Relaxed point defects in Ag2HgSiSeS3 (Cm)

Each is one defect in a periodic cell, named by the atoms that it adds and removes. Nearby atoms may have rearranged, and its site needn't be the most stable one. Unless it was free, the lattice is the bulk crystal's, which may come from another functional.

V in place of one Si atom (Ag12Hg6S18Se6Si5V, charge +1), loosely relaxed in r2SCAN:
48
Lattice="8.0007 -3.9468 -5.8013 -8.0823 3.9468 -5.8618 8.0415 7.8936 0.0302" pbc="T T T"
S 6.014 6.229 -10.179
S 2.012 2.234 -10.115
Si 5.878 7.925 -8.883
Hg 1.701 -0.007 -8.826
Si 1.868 3.94 -8.823
Hg 5.812 4.108 -8.707
S 4.122 0.004 -7.617
S 0.143 3.942 -7.567
S 8.178 3.906 -7.585
S 4.146 7.891 -7.646
Se -0.414 7.921 -7.395
Se 7.715 -0.003 -7.349
Se 3.613 3.921 -7.318
Se -4.446 3.95 -7.346
Se 11.642 3.971 -7.308
Se 7.586 7.882 -7.341
Ag 4.025 -1.73 -5.809
Ag 4.035 1.732 -5.806
Ag 12.118 1.763 -5.799
Ag -0.005 2.119 -5.808
Ag 8.124 2.154 -5.77
Ag 8.119 5.697 -5.831
Ag 0.01 5.79 -5.829
Ag -3.936 6.159 -5.834
Ag 4.064 6.152 -5.838
Ag 4.101 9.61 -5.822
Ag 0.101 10.093 -5.845
Ag 8.127 -2.142 -5.746
S 6.042 5.615 -4.351
S 6.024 -2.195 -4.312
S 1.988 1.707 -4.311
S 10.082 1.684 -4.261
S -2.031 2.166 -4.292
S 6.033 2.199 -4.309
S -2.009 5.724 -4.296
S 2.007 6.201 -4.33
S 10.032 6.205 -4.263
S 2.039 9.603 -4.31
Si 5.946 3.921 -3.051
Si 1.904 0.01 -3.005
V -2.084 3.947 -3.03
Hg 1.947 3.96 -2.998
Si 1.909 7.894 -3.026
Hg 5.865 0.001 -2.866
Hg 9.874 3.936 -2.935
Hg 5.872 7.726 -2.858
S 0.173 0.054 -1.757
S 4.231 3.947 -1.781

V in place of one Si atom (Ag12Hg6S18Se6Si5V, charge -1, atomic moments summing to 1.8 μB), loosely relaxed in r2SCAN:
48
Lattice="8.0007 -3.9468 -5.8013 -8.0823 3.9468 -5.8618 8.0415 7.8936 0.0302" pbc="T T T"
S 6 6.209 -10.163
S 1.972 2.211 -10.08
Hg 5.803 3.919 -8.89
Si 5.881 7.896 -8.868
Si 1.884 3.939 -8.846
Hg 1.858 -0.026 -8.556
S 8.169 3.944 -7.601
S 0.154 3.959 -7.596
S 4.144 7.876 -7.638
S 4.1 0.022 -7.459
Se -4.441 3.942 -7.39
Se 3.636 3.975 -7.362
Se -0.406 7.941 -7.379
Se 11.667 3.923 -7.337
Se 7.579 7.88 -7.333
Se 7.679 -0.016 -7.213
Ag 0.101 5.777 -5.851
Ag 8.138 -2.203 -5.774
Ag 4.039 -1.82 -5.798
Ag 4.048 1.84 -5.762
Ag 12.111 1.76 -5.799
Ag 0.079 2.159 -5.833
Ag 8.139 2.178 -5.805
Ag 8.105 5.694 -5.816
Ag -4.027 6.131 -5.836
Ag 4.05 6.139 -5.814
Ag 4.011 9.627 -5.838
Ag 0.101 10.118 -5.81
S -2.022 2.135 -4.465
S -1.991 5.764 -4.466
S 6.036 -2.233 -4.301
S 2.009 1.732 -4.272
S 10.08 1.702 -4.266
S 6.064 2.235 -4.29
S 6.037 5.63 -4.327
S 2.032 6.177 -4.289
S 10.033 6.196 -4.27
S 2.011 9.613 -4.272
V -2.109 3.951 -3.072
Hg 5.84 7.921 -3.06
Si 1.891 0.013 -3.02
Si 5.948 3.945 -3.025
Si 1.91 7.89 -3.02
Hg 5.877 -0.002 -2.911
Hg 9.875 3.944 -2.926
Hg 1.826 3.972 -2.809
S 0.157 -0.002 -1.793
S 4.224 3.941 -1.782

V in place of one Si atom (Ag12Hg6S18Se6Si5V, charge -3, atomic moments summing to 3.1 μB), loosely relaxed in r2SCAN:
48
Lattice="8.0007 -3.9468 -5.8013 -8.0823 3.9468 -5.8618 8.0415 7.8936 0.0302" pbc="T T T"
S 6.183 6.195 -10.227
S 2.143 2.083 -10.057
Hg 5.943 3.887 -9.007
Si 2.065 3.852 -8.865
Si 5.975 7.868 -8.919
Hg 1.894 -0.012 -8.432
Hg -2.287 3.904 -8.253
S 4.151 7.842 -7.844
S 0.393 3.912 -7.576
S 8.193 3.871 -7.581
S 4.151 -0.054 -7.372
Se 3.838 3.929 -7.401
Se 11.61 3.927 -7.255
Se 7.602 7.737 -7.299
Se 7.606 0.045 -7.156
Se -4.838 3.977 -7.229
Se -0.786 8.117 -7.203
Ag 0.183 5.914 -6.105
Ag 4.017 9.527 -6.043
Ag -0.04 2.065 -5.914
Ag -3.859 6.197 -5.947
Ag 3.969 6.222 -5.946
Ag 0.366 10.275 -5.909
Ag 8.305 -2.165 -5.789
Ag 12.284 1.675 -5.78
Ag 4.101 1.823 -5.721
Ag 8.047 5.51 -5.697
Ag 4.169 -1.819 -5.57
Ag 8.152 2.237 -5.604
S -2.12 2.179 -4.519
S -1.884 5.687 -4.523
S 6.22 -2.252 -4.28
S 10.217 1.541 -4.334
S 1.946 1.806 -4.341
S 5.915 5.681 -4.346
S 1.999 6.226 -4.339
S 10.002 6.313 -4.332
S 6.051 2.266 -4.197
S 2.106 9.617 -4.239
Si 1.759 0.083 -3.086
V -2.13 3.942 -3.063
Si 5.791 4.002 -3.036
Si 1.925 7.894 -3.006
Hg 5.695 7.997 -3.048
Hg 9.573 3.883 -2.854
Hg 1.621 3.995 -2.926
S -0.007 0.091 -1.898
S 4.006 3.975 -1.877

V in place of one Si atom (Ag12Hg6S18Se6Si5V, charge -2, atomic moments summing to 1 μB), loosely relaxed in r2SCAN:
48
Lattice="8.0007 -3.9468 -5.8013 -8.0823 3.9468 -5.8618 8.0415 7.8936 0.0302" pbc="T T T"
S 6.027 6.603 -10.484
S 1.93 2.215 -10.041
Hg 5.658 3.789 -9.53
Si 5.882 8.067 -9.001
Si 1.845 3.921 -8.762
Hg -2.201 4.104 -8.529
Hg 1.885 0.028 -8.426
S 8.052 3.931 -7.764
S 4.161 7.902 -7.734
S 4.172 0.054 -7.506
S 0.164 3.961 -7.455
Se 3.668 3.958 -7.418
Se 7.535 7.895 -7.403
Se -0.393 7.994 -7.387
Se 7.708 -0.059 -7.303
Se -4.522 4.027 -7.307
Se 11.548 3.805 -7.13
Ag 4.049 -1.794 -5.854
Ag 8.092 2.219 -5.942
Ag 8.079 5.62 -5.917
Ag 4.136 6.111 -5.943
Ag 4.027 9.664 -5.937
Ag 4.06 1.863 -5.791
Ag 0.256 5.968 -5.813
Ag 8.077 -2.162 -5.748
Ag -0.035 2.105 -5.736
Ag -3.989 6.272 -5.656
Ag 0.314 10.042 -5.681
Ag 12.074 1.477 -5.577
S -1.922 5.18 -4.785
S -2.09 1.768 -4.369
S 2.009 1.71 -4.286
S 6.08 2.221 -4.29
S 6.058 5.625 -4.318
S 2.162 6.217 -4.282
S 9.993 6.223 -4.305
S 5.999 -1.94 -4.242
S 9.95 1.663 -4.246
S 2.164 9.624 -4.16
V -2.049 3.688 -3.155
Si 1.859 0.009 -3.01
Si 5.963 3.931 -3.047
Hg 9.884 3.95 -2.983
Si 1.914 7.888 -2.959
Hg 1.85 4.001 -2.899
Hg 5.759 7.714 -2.736
S 4.234 3.909 -1.814
S 0.17 -0.049 -1.713

V in place of one Si atom (Ag12Hg6S18Se6Si5V, atomic moments summing to 0.9 μB), loosely relaxed in r2SCAN:
48
Lattice="8.0007 -3.9468 -5.8013 -8.0823 3.9468 -5.8618 8.0415 7.8936 0.0302" pbc="T T T"
S 6.005 6.213 -10.167
S 1.993 2.237 -10.111
Si 5.886 7.908 -8.878
Si 1.88 3.941 -8.831
Hg 5.806 4.007 -8.786
Hg 1.82 -0.011 -8.695
S 4.119 0.005 -7.574
S 0.148 3.95 -7.583
S 8.179 3.927 -7.585
S 4.155 7.879 -7.637
Se -4.435 3.945 -7.369
Se -0.413 7.924 -7.387
Se 7.604 7.887 -7.357
Se 7.671 0 -7.29
Se 3.62 3.937 -7.324
Se 11.653 3.953 -7.313
Ag -3.983 6.16 -5.85
Ag 8.13 -2.166 -5.762
Ag 4.018 -1.754 -5.805
Ag 4.039 1.747 -5.791
Ag 12.119 1.752 -5.805
Ag 0.027 2.126 -5.82
Ag 8.141 2.176 -5.779
Ag 8.107 5.715 -5.829
Ag 0.041 5.78 -5.831
Ag 4.06 6.147 -5.819
Ag 4.058 9.611 -5.826
Ag 0.093 10.089 -5.828
S -2.025 2.132 -4.359
S -2.013 5.769 -4.366
S 6.024 -2.218 -4.313
S 1.998 1.718 -4.291
S 10.089 1.698 -4.259
S 6.048 2.222 -4.308
S 6.044 5.63 -4.333
S 2.016 6.183 -4.307
S 10.027 6.199 -4.259
S 2.023 9.599 -4.297
V -2.089 3.954 -3.081
Si 1.9 0.014 -3.008
Si 5.945 3.936 -3.041
Si 1.912 7.888 -3.022
Hg 5.876 0.001 -2.899
Hg 9.879 3.94 -2.922
Hg 1.852 3.961 -2.884
Hg 5.859 7.834 -2.947
S 0.173 0.027 -1.762
S 4.22 3.949 -1.795
